Relaxed surfaces of Mg5PdRh2 (Immm)

Miller indices refer to the conventional cell with roughly a = 3.2 Å, b = 4.5 Å, c = 17.9 Å. A slab's termination, or an adsorbate's site, needn't be the most stable one. Unless it was free, the lattice is the bulk crystal's, which may come from another functional.

A (001) slab with CO added as an adsorbate (1 C, 20 Mg, 1 O, 4 Pd and 8 Rh atoms), relaxed in RPBE with the first 20 atoms held:
34
Lattice="6.5926 4.5645 0 -6.5926 4.5645 0 0 0 23.1556" pbc="T T F"
Mg 0 0 6.085
Mg -3.296 4.565 6.085
Mg 0 4.565 6.085
Mg 3.296 4.565 6.085
Mg -3.296 2.282 8.126
Mg 0 2.282 8.126
Mg 3.296 2.282 8.126
Rh -4.944 4.565 8.113
Rh -1.648 4.565 8.113
Rh 1.648 4.565 8.113
Rh 4.944 4.565 8.113
Mg 0 6.847 8.126
Mg 0 0 10.328
Pd -1.648 2.282 10.328
Pd 1.648 2.282 10.328
Mg -3.296 4.565 10.328
Mg 0 4.565 10.328
Mg 3.296 4.565 10.328
Pd -1.648 6.847 10.328
Pd 1.648 6.847 10.328
Rh -4.901 4.522 12.523
Rh 1.605 4.522 12.523
Rh -1.648 4.57 12.51
Mg -3.284 6.822 12.452
Mg -0.012 6.822 12.452
Mg 0.05 2.28 12.579
Mg 3.246 6.845 12.579
Rh 4.944 4.703 12.98
Mg -3.223 4.722 14.582
Mg -0.073 4.722 14.582
C 4.944 5.594 14.608
Mg 2.886 4.104 14.703
Mg 0.41 8.668 14.703
O -1.648 1.615 15.658

A (001) slab (20 Mg, 4 Pd and 8 Rh atoms), relaxed in RPBE with the first 20 atoms held:
32
Lattice="6.5926 4.5645 0 -6.5926 4.5645 0 0 0 23.1556" pbc="T T F"
Mg 0 0 6.085
Mg -3.296 4.565 6.085
Mg 0 4.565 6.085
Mg 3.296 4.565 6.085
Mg -3.296 2.282 8.126
Mg 0 2.282 8.126
Mg 3.296 2.282 8.126
Rh -4.944 4.565 8.113
Rh -1.648 4.565 8.113
Rh 1.648 4.565 8.113
Rh 4.944 4.565 8.113
Mg 0 6.847 8.126
Mg 0 0 10.328
Pd -1.648 2.282 10.328
Pd 1.648 2.282 10.328
Mg -3.296 4.565 10.328
Mg 0 4.565 10.328
Mg 3.296 4.565 10.328
Pd -1.648 6.847 10.328
Pd 1.648 6.847 10.328
Mg 0.001 2.279 12.536
Rh -4.944 4.562 12.546
Rh -1.648 4.562 12.544
Rh 1.648 4.562 12.546
Rh 4.944 4.563 12.548
Mg -3.296 6.844 12.534
Mg 0 6.844 12.534
Mg 3.296 6.844 12.536
Mg -3.295 4.565 14.573
Mg -0.001 4.565 14.573
Mg 3.295 4.559 14.576
Mg 0.001 9.123 14.576
